Relaxed structures from a DFT study of an O vacancy holding one H in amorphous In-Zn oxide (In:Zn = 5:1)

They can include metastable forms and reference structures, such as a clean host or a free molecule. Learned potentials proposed many of the starting structures, and made any amorphous part.

A periodic cell (HIn60O101Zn12, charge +1), relaxed in r2SCAN:
174
Lattice="13.2377 0 0 0 13.2377 0 0 0 13.2377" pbc="T T T"
O 12.122 4.305 0.135
O 0.456 9.518 0.109
In 3.176 12.861 0.086
O 9.368 1.047 0.296
O 11.309 7.297 0.317
In 5.72 8.263 0.319
In 2.742 4.909 0.362
O 5.012 11.96 0.418
O 12.256 0.902 0.478
O 6.718 1.804 0.737
In 13.038 6.152 0.656
O 3.703 9.056 0.807
In 7.546 13.159 0.803
O 3.549 1.407 0.988
In 13.172 2.678 1.014
In 8.989 7.116 1.027
In 11.658 9.355 1.076
Zn 0.768 11.309 1.117
O 9.134 11.64 1.138
O 4.405 3.902 1.295
O 7.585 4.386 1.307
O 1.803 6.492 1.415
In 10.75 13.071 1.36
O 1.665 3.634 1.795
In 5.739 5.417 1.757
O 12.148 11.406 1.798
O 6.27 9.535 1.865
O 9.489 8.967 2.02
O 2.534 11.719 2.061
O 7.149 6.985 2.205
In 4.686 10.988 2.247
In 2.882 8.023 2.439
O 6.752 12.032 2.498
In 7.234 2.807 2.633
In 3.515 2.494 2.714
In 8.145 10.49 2.7
O 12.152 2.867 2.814
O 12.726 5.816 2.79
O 9.8 6.263 2.8
O 4.408 6.663 3.03
O 8.095 0.956 3.138
O 12.069 9.066 3.095
In 10.97 4.572 3.175
O 11.1 0.2 3.388
In 1.261 4.705 3.523
In 5.902 8.24 3.528
O 5.433 1.917 3.584
O 9.108 3.547 3.671
O 6.34 4.545 3.711
O 4.168 9.418 3.741
O 1.575 8.828 3.795
O 2.124 1.373 3.921
In 8.039 5.747 3.891
In 10.218 8.451 3.92
In 11.849 11.406 3.941
In 2.454 12.524 4.017
In 6.399 0.107 4.107
In 12.983 1.444 4.119
In 13.21 7.566 4.065
O 4.611 12.163 4.133
In 9.717 1.558 4.259
O 3.282 4.042 4.261
O 9.766 10.647 4.257
O 0.26 12.723 4.532
O 7.075 9.727 4.639
O 1.296 6.205 4.877
O 0.574 3.299 5.032
In 4.629 5.627 4.978
O 6.368 6.926 5.091
O 10.966 4.907 5.242
O 9.006 7.251 5.156
Zn 5.459 2.697 5.378
O 11.674 7.962 5.444
Zn 5.549 10.917 5.39
O 11.435 2.043 5.493
In 2.797 9.307 5.473
O 2.231 11.315 5.688
In 2.412 2.68 5.818
O 9.438 0.223 5.909
O 7.269 2.09 5.939
O 6.97 12.305 5.956
O 12.051 11.026 6.062
In 9.034 11.385 6.134
O 3.584 7.176 6.238
In 7.529 8.321 6.214
In 12.313 3.845 6.349
O 4.138 1.696 6.383
O 5.58 4.368 6.448
In 10.509 6.45 6.469
O 4.629 9.906 6.714
In 0.574 12.197 6.703
O 1.081 8.479 6.847
In 1.704 6.202 6.91
In 7.8 3.74 7.038
O 1.385 1.071 7.129
In 12.301 9.254 7.064
O 9.015 9.528 7.088
O 2.635 4.323 7.206
In 10.713 1.195 7.261
O 12.843 5.609 7.289
In 7.701 0.605 7.354
O 8.815 5.484 7.432
Zn 4.8 8.019 7.489
Zn 3.279 0.742 7.797
O 11.148 7.655 8.039
O 6.646 7.773 8.005
O 12.218 0.027 8.091
O 9.12 2.318 8.113
O 11.849 2.864 8.153
In 4.484 3.96 8.233
O 9.086 12.31 8.222
O 1.071 10.932 8.339
Zn 4.549 10.814 8.473
In 0.243 1.744 8.821
In 1.823 8.937 8.764
O 6.727 4.072 8.865
O 3.531 12.449 8.905
In 7.458 6.083 8.959
O 3.881 8.886 9.049
In 9.742 8.974 8.979
O 1.367 6.791 9.063
O 11.502 10.09 9.055
O 3.927 2.169 9.202
In 12.487 6.405 9.168
O 6.859 0.843 9.338
In 11.146 12.105 9.464
Zn 10.451 3.182 9.63
O 4.121 5.558 9.645
Zn 4.952 0.373 9.845
O 5.884 11.555 9.755
O 1.123 3.536 9.873
O 9.017 7.244 10.013
In 7.896 12.184 10.028
Zn 7.252 2.62 10.098
O 1.344 0.646 10.214
In 1.771 11.786 10.163
O 11.411 4.935 10.329
In 2.219 5.343 10.369
O 8.543 10.054 10.383
Zn 4.483 7.681 10.467
O 6.267 6.676 10.594
O 1.254 9.549 10.647
O 12.019 7.7 10.745
O 11.784 1.9 10.803
O 12.762 11.879 10.818
In 2.634 2.215 10.933
O 9.785 12.682 10.925
O 9.03 2.846 11.031
In 7.445 8.341 10.987
In 12.505 9.737 11.211
Zn 5.265 5.153 11.437
In 12.873 3.766 11.454
H 3.104 7.639 11.526
O 4.189 0.859 11.642
In 10.538 6.524 11.57
O 5.55 9.092 11.627
O 3.239 11.104 11.609
Zn 10.045 1.221 11.745
O 6.33 3.508 11.699
In 5.348 11.178 11.757
In 13.148 0.455 11.907
O 3.516 3.981 11.86
O 1.07 5.458 12.134
O 7.349 11.96 12.172
O 0.983 2.34 12.403
In 2.388 9.287 12.414
O 10.905 9.997 12.484
In 8.976 10.612 12.517
O 8.992 5.748 12.631
In 8.199 3.747 12.735
O 1.26 12.427 12.847
In 4.985 2.382 13.008
O 8.009 8.616 12.957
O 5.034 6.306 13.186

A periodic cell (HIn60O101Zn12, charge +1), relaxed in HSE06:
174
Lattice="13.2377 0 0 0 13.2377 0 0 0 13.2377" pbc="T T T"
O 12.139 4.274 0.134
O 0.456 9.553 0.091
In 3.18 12.892 0.107
O 9.408 0.977 0.304
O 11.343 7.291 0.286
In 5.685 8.265 0.319
In 2.698 4.848 0.368
O 4.955 11.906 0.407
O 12.305 0.848 0.507
In 13.027 6.112 0.674
O 6.698 1.753 0.768
O 3.665 9.023 0.798
In 7.589 13.151 0.803
O 3.578 1.411 1.018
In 13.167 2.652 1.016
In 8.984 7.129 1.047
In 11.694 9.342 1.066
Zn 0.769 11.329 1.113
O 9.147 11.611 1.158
O 4.395 3.909 1.299
O 7.564 4.362 1.276
O 1.793 6.46 1.391
In 10.776 13.033 1.367
In 5.738 5.411 1.749
O 1.655 3.606 1.81
O 6.244 9.521 1.856
O 12.162 11.38 1.866
O 9.46 8.956 2.056
O 2.523 11.739 2.069
O 7.141 6.981 2.198
In 4.663 10.972 2.243
In 2.874 7.978 2.421
O 6.751 12.018 2.468
In 7.254 2.798 2.618
In 3.542 2.5 2.736
In 8.13 10.481 2.701
O 12.194 2.874 2.826
O 12.723 5.766 2.788
O 9.78 6.2 2.765
O 4.411 6.655 3.023
O 12.068 8.942 3.035
O 8.081 0.946 3.156
In 10.958 4.543 3.193
O 11.086 0.214 3.388
In 1.236 4.657 3.538
In 5.886 8.238 3.512
O 5.452 1.928 3.609
O 9.129 3.499 3.651
O 6.366 4.542 3.692
O 4.156 9.408 3.722
O 1.583 8.737 3.799
O 2.167 1.384 3.945
In 8.027 5.77 3.861
In 10.233 8.499 3.933
In 11.834 11.484 3.984
In 2.452 12.546 4.008
In 6.379 0.094 4.061
In 13.194 7.51 4.054
O 4.604 12.158 4.104
In 12.967 1.471 4.152
In 9.694 1.536 4.278
O 3.274 4.053 4.261
O 9.775 10.662 4.281
O 7.068 9.724 4.625
O 0.258 12.778 4.554
O 1.225 6.141 4.904
In 4.636 5.626 4.973
O 0.575 3.274 5.072
O 6.371 6.929 5.056
O 9.016 7.261 5.118
O 10.978 4.918 5.25
Zn 5.498 2.702 5.405
O 11.676 7.968 5.434
In 2.784 9.302 5.445
Zn 5.537 10.921 5.379
O 11.409 2.073 5.495
O 2.207 11.299 5.633
In 2.431 2.691 5.821
O 9.457 0.213 5.934
O 6.956 12.33 5.92
O 7.299 2.111 6
O 12.129 11.013 6.044
In 8.965 11.385 6.136
O 3.562 7.175 6.21
In 7.536 8.309 6.181
O 4.149 1.745 6.418
In 12.317 3.866 6.362
In 10.496 6.465 6.45
O 5.567 4.39 6.455
O 4.598 9.929 6.701
In 0.609 12.191 6.707
In 1.696 6.203 6.912
O 1.075 8.49 6.871
In 12.296 9.244 7.043
O 1.396 1.055 7.144
In 7.834 3.739 7.086
O 8.994 9.522 7.077
O 2.623 4.331 7.211
In 10.724 1.221 7.258
O 12.839 5.615 7.311
In 7.704 0.599 7.369
O 8.802 5.508 7.408
Zn 4.775 8.043 7.457
Zn 3.284 0.777 7.822
O 6.622 7.761 7.937
O 11.136 7.667 8.014
O 12.201 0.04 8.092
O 9.159 2.328 8.144
O 11.886 2.863 8.152
In 4.47 3.962 8.221
O 8.987 12.271 8.197
O 1.129 10.963 8.349
Zn 4.542 10.826 8.48
In 0.261 1.739 8.817
In 1.815 8.945 8.773
O 6.744 4.098 8.87
In 7.438 6.117 8.923
O 3.558 12.477 8.914
O 3.868 8.891 9.032
In 9.739 8.987 8.966
O 11.484 10.116 9.015
O 1.357 6.79 9.07
O 3.932 2.191 9.221
In 12.477 6.436 9.163
O 6.866 0.85 9.346
In 11.162 12.114 9.461
Zn 10.479 3.182 9.65
O 4.106 5.52 9.66
O 5.891 11.554 9.78
Zn 4.963 0.389 9.864
O 1.133 3.521 9.885
O 9.005 7.253 9.985
In 7.896 12.164 10.039
Zn 7.256 2.63 10.103
O 1.345 0.652 10.219
In 1.792 11.802 10.166
O 11.438 4.965 10.347
In 2.206 5.336 10.362
O 8.56 10.036 10.408
Zn 4.497 7.729 10.468
O 6.259 6.703 10.559
O 1.226 9.538 10.642
O 11.966 7.757 10.7
O 11.788 1.921 10.835
O 12.759 11.889 10.821
O 9.778 12.739 10.845
In 2.64 2.22 10.942
In 7.47 8.316 11.017
O 9.03 2.881 11.056
In 12.498 9.762 11.218
Zn 5.244 5.162 11.423
In 12.888 3.764 11.457
H 3.104 7.65 11.534
In 10.552 6.55 11.562
O 5.582 9.096 11.641
O 3.245 11.067 11.559
O 4.186 0.878 11.665
Zn 10.03 1.236 11.748
O 6.323 3.518 11.707
In 5.347 11.169 11.76
In 13.164 0.459 11.91
O 3.505 3.967 11.884
O 1.062 5.444 12.12
O 7.364 11.937 12.192
O 0.987 2.333 12.412
In 2.377 9.301 12.398
O 10.92 10.038 12.514
O 8.992 5.817 12.617
In 8.964 10.572 12.554
In 8.184 3.862 12.681
O 1.294 12.428 12.826
In 5.002 2.386 13.03
O 8.032 8.617 12.969
O 5.095 6.311 13.178

A periodic cell (HIn60O101Zn12, charge +1), relaxed in r2SCAN:
174
Lattice="13.2377 0 0 0 13.2377 0 0 0 13.2377" pbc="T T T"
O 12.182 4.289 0.132
In 3.146 12.912 0.059
In 5.576 8.33 0.231
O 9.403 1.101 0.303
O 11.371 7.319 0.321
In 2.781 4.87 0.389
O 4.899 11.88 0.396
O 12.315 0.836 0.49
In 13.095 6.174 0.629
O 6.753 1.843 0.694
O 3.581 9.047 0.679
O 0.595 9.416 0.657
In 7.581 13.193 0.775
O 3.593 1.402 1.001
In 13.199 2.638 1.015
In 8.93 7.148 1.032
In 11.701 9.358 1.086
O 9.132 11.663 1.103
O 4.445 3.905 1.359
O 7.524 4.417 1.372
Zn 0.774 11.33 1.449
In 10.753 13.082 1.368
O 1.841 6.362 1.57
O 1.684 3.569 1.808
In 5.713 5.489 1.809
O 6.194 9.508 1.845
O 12.112 11.428 1.829
O 9.452 8.979 2.003
O 2.552 11.79 2.169
In 4.68 11.033 2.284
O 7.173 6.991 2.355
In 2.812 8.086 2.373
O 6.718 12.067 2.451
In 7.168 2.811 2.64
In 8.099 10.499 2.638
In 3.494 2.492 2.731
O 12.722 5.818 2.723
O 9.87 6.279 2.745
O 12.104 2.807 2.773
O 4.392 6.723 3.043
O 8.085 0.978 3.133
In 11.023 4.57 3.1
O 11.984 9.117 3.147
O 11.095 0.207 3.395
In 1.302 4.783 3.46
O 5.427 1.933 3.587
O 9.101 3.557 3.595
In 5.863 8.271 3.575
O 4.089 9.454 3.697
O 6.326 4.646 3.82
In 8.166 5.616 3.782
O 1.497 8.79 3.783
O 2.113 1.384 3.937
In 10.118 8.48 3.928
In 11.812 11.396 3.947
In 13.105 7.563 4.031
In 6.42 0.116 4.12
In 12.996 1.439 4.115
In 2.496 12.568 4.128
In 9.734 1.589 4.218
O 9.722 10.712 4.161
O 4.641 12.18 4.196
O 3.259 4.083 4.269
O 0.258 12.709 4.541
O 7.084 9.763 4.602
O 1.021 6.128 4.933
O 0.558 3.31 4.981
In 4.596 5.649 4.979
O 8.878 7.17 5.111
O 10.933 4.882 5.174
Zn 5.406 2.695 5.397
O 6.024 7.266 5.445
O 11.559 7.931 5.421
In 2.693 9.292 5.44
Zn 5.566 10.926 5.435
O 11.435 2.049 5.475
O 2.219 11.301 5.749
In 2.364 2.749 5.846
O 9.411 0.29 5.897
O 7.206 2.08 5.956
O 6.987 12.31 5.959
O 3.32 7.231 6.058
O 11.989 11.042 6.062
In 9.087 11.464 6.059
In 7.619 8.432 6.237
O 4.054 1.667 6.301
In 12.299 3.851 6.301
In 10.464 6.404 6.431
O 5.528 4.363 6.459
O 4.668 9.852 6.718
In 0.509 12.18 6.704
O 9.323 9.581 6.829
In 1.584 6.239 6.905
O 0.906 8.478 6.916
Zn 4.844 7.938 7.047
In 12.104 9.235 7.045
In 7.727 3.732 7.054
O 1.333 1.077 7.152
In 10.692 1.239 7.248
O 2.617 4.391 7.243
O 12.742 5.595 7.302
In 7.684 0.609 7.376
O 8.885 5.375 7.456
Zn 3.248 0.759 7.76
H 5.365 6.788 8.036
O 12.165 0.018 8.072
O 9.086 2.318 8.123
O 11.829 2.876 8.139
O 11.025 7.606 8.05
O 9.061 12.318 8.222
In 4.481 4.016 8.271
O 7.551 8.092 8.296
O 0.974 10.895 8.346
Zn 4.525 10.732 8.506
In 1.725 8.906 8.82
O 3.533 12.443 8.813
In 0.173 1.703 8.856
O 6.725 4.121 8.89
In 9.515 8.913 8.868
In 7.692 6.082 9.032
O 11.337 10.056 9.044
O 1.311 6.755 9.081
O 3.754 8.953 9.109
O 3.911 2.186 9.167
In 12.388 6.377 9.164
O 6.842 0.868 9.355
In 11.062 12.107 9.427
Zn 10.412 3.197 9.613
Zn 4.753 7.395 9.579
O 5.865 11.582 9.732
Zn 4.936 0.347 9.817
O 4.056 5.509 9.794
O 1.087 3.499 9.905
In 1.787 11.803 10.022
In 7.872 12.199 10.046
Zn 7.244 2.65 10.119
O 1.339 0.618 10.23
O 9.127 7.204 10.243
O 11.4 4.882 10.369
In 2.121 5.301 10.367
O 8.546 10.086 10.402
O 6.326 6.638 10.533
O 12.728 11.86 10.749
O 11.807 1.832 10.783
O 12.102 7.617 10.792
O 1.176 9.518 10.768
In 2.637 2.198 10.918
O 9.762 12.681 10.942
In 7.419 8.365 10.965
In 12.339 9.705 10.975
O 9.029 2.844 11.051
In 12.834 3.67 11.467
Zn 5.287 5.2 11.496
O 3.235 11.254 11.483
O 4.192 0.861 11.631
O 5.539 9.115 11.561
Zn 10.052 1.22 11.727
O 6.352 3.55 11.723
In 10.572 6.486 11.662
In 5.345 11.171 11.735
In 13.181 0.321 11.938
O 3.542 3.884 11.922
O 1.159 5.468 12.203
O 7.33 11.976 12.187
O 0.993 2.241 12.408
O 10.971 10.028 12.488
In 9 10.6 12.499
In 2.149 9.834 12.598
In 8.197 3.699 12.811
O 9.062 5.659 12.769
O 7.992 8.622 12.95
O 1.254 12.176 12.944
In 4.983 2.415 12.994
O 4.99 6.318 13.201

A periodic cell (HIn60O101Zn12, charge +1), relaxed in HSE06:
174
Lattice="13.2377 0 0 0 13.2377 0 0 0 13.2377" pbc="T T T"
O 12.194 4.253 0.136
In 3.154 12.931 0.077
In 5.495 8.316 0.237
O 9.419 1.033 0.318
O 11.428 7.325 0.293
In 2.737 4.798 0.396
O 4.841 11.817 0.389
O 12.32 0.806 0.487
In 13.085 6.124 0.64
O 3.515 8.977 0.644
O 6.707 1.77 0.738
O 0.606 9.47 0.651
In 7.605 13.17 0.762
O 3.599 1.407 1.021
In 13.192 2.607 1.014
In 8.927 7.17 1.061
In 11.749 9.353 1.081
O 9.139 11.633 1.113
O 7.507 4.377 1.344
O 4.43 3.906 1.369
Zn 0.78 11.355 1.438
In 10.765 13.053 1.38
O 1.83 6.322 1.547
O 1.668 3.539 1.828
In 5.714 5.471 1.807
O 6.162 9.485 1.818
O 12.122 11.425 1.882
O 9.414 8.959 2.079
O 2.553 11.809 2.182
O 7.163 6.973 2.348
In 4.67 11.025 2.292
In 2.801 8.039 2.358
O 6.714 12.048 2.43
In 7.182 2.784 2.619
In 8.086 10.491 2.63
In 3.512 2.491 2.749
O 12.721 5.782 2.726
O 9.856 6.189 2.683
O 12.141 2.807 2.784
O 4.395 6.714 3.032
In 11.02 4.536 3.113
O 11.981 9.062 3.118
O 8.076 0.964 3.163
O 11.086 0.224 3.398
In 1.287 4.757 3.472
O 5.443 1.94 3.609
O 9.103 3.528 3.598
In 5.856 8.262 3.551
O 4.078 9.437 3.667
O 6.341 4.647 3.807
In 8.175 5.605 3.75
O 1.5 8.71 3.776
O 2.149 1.392 3.964
In 13.083 7.525 4.019
In 10.129 8.569 3.981
In 11.811 11.454 3.977
In 6.404 0.101 4.086
In 12.988 1.463 4.148
In 2.495 12.582 4.125
In 9.717 1.573 4.239
O 9.731 10.752 4.178
O 4.638 12.173 4.183
O 3.252 4.098 4.266
O 7.08 9.757 4.574
O 0.256 12.756 4.565
O 0.976 6.092 4.945
O 0.563 3.295 5.016
In 4.608 5.648 4.967
O 8.893 7.175 5.065
O 10.946 4.898 5.175
Zn 5.44 2.7 5.419
O 6.01 7.281 5.423
O 11.563 7.94 5.42
In 2.691 9.282 5.4
Zn 5.572 10.929 5.434
O 11.413 2.084 5.473
O 2.197 11.275 5.696
In 2.381 2.771 5.847
O 9.429 0.292 5.928
O 6.984 12.335 5.934
O 7.225 2.098 6.018
O 3.3 7.239 6.036
O 12.061 11.019 6.049
In 9.033 11.478 6.06
In 7.625 8.415 6.193
O 4.061 1.724 6.341
In 12.306 3.878 6.307
In 10.449 6.418 6.411
O 5.516 4.386 6.465
O 4.665 9.868 6.714
In 0.538 12.172 6.707
O 9.305 9.593 6.793
In 1.573 6.254 6.9
Zn 4.826 7.95 7.021
O 0.895 8.48 6.955
In 12.11 9.228 7.043
In 7.75 3.731 7.097
O 1.336 1.055 7.171
In 10.706 1.277 7.247
O 2.605 4.409 7.246
O 12.737 5.609 7.314
In 7.698 0.61 7.396
O 8.867 5.397 7.43
Zn 3.247 0.798 7.787
H 5.354 6.783 8.017
O 11.003 7.62 8.026
O 12.141 0.033 8.073
O 11.866 2.886 8.132
O 9.118 2.326 8.154
O 7.556 8.091 8.234
O 9 12.287 8.214
In 4.465 4.023 8.259
O 1.024 10.92 8.354
Zn 4.524 10.733 8.514
In 1.725 8.913 8.838
In 9.492 8.928 8.838
O 3.558 12.467 8.814
In 0.181 1.698 8.854
O 6.736 4.142 8.898
In 7.674 6.116 8.998
O 11.316 10.078 9.023
O 1.298 6.755 9.088
O 3.748 8.946 9.107
O 3.913 2.213 9.188
In 12.373 6.405 9.154
O 6.851 0.868 9.362
In 11.051 12.121 9.414
Zn 10.45 3.198 9.644
Zn 4.751 7.381 9.563
Zn 4.947 0.351 9.836
O 4.04 5.495 9.806
O 5.864 11.583 9.761
O 1.099 3.487 9.916
In 1.82 11.831 10.014
Zn 7.253 2.655 10.124
In 7.865 12.175 10.054
O 1.341 0.627 10.232
O 9.117 7.207 10.211
O 11.425 4.915 10.389
In 2.101 5.301 10.351
O 8.548 10.066 10.404
O 6.332 6.653 10.517
O 12.057 7.669 10.742
O 12.712 11.883 10.738
O 11.801 1.864 10.792
O 1.146 9.511 10.766
In 2.642 2.203 10.929
O 9.748 12.709 10.899
In 7.454 8.335 11.022
In 12.322 9.741 10.956
O 9.032 2.873 11.081
O 3.237 11.217 11.449
In 12.85 3.676 11.471
Zn 5.277 5.199 11.49
O 4.183 0.866 11.649
In 10.575 6.537 11.647
O 5.593 9.117 11.6
Zn 10.036 1.227 11.742
O 6.352 3.55 11.737
In 5.346 11.154 11.743
In 13.188 0.323 11.933
O 3.549 3.86 11.95
O 1.149 5.432 12.189
O 7.339 11.951 12.198
O 0.989 2.233 12.411
O 11.004 10.062 12.51
In 9.019 10.586 12.504
In 2.134 9.846 12.576
In 8.194 3.825 12.755
O 9.062 5.735 12.754
O 8.106 8.641 12.95
O 1.282 12.202 12.93
In 4.992 2.41 13.015
O 5.047 6.308 13.201
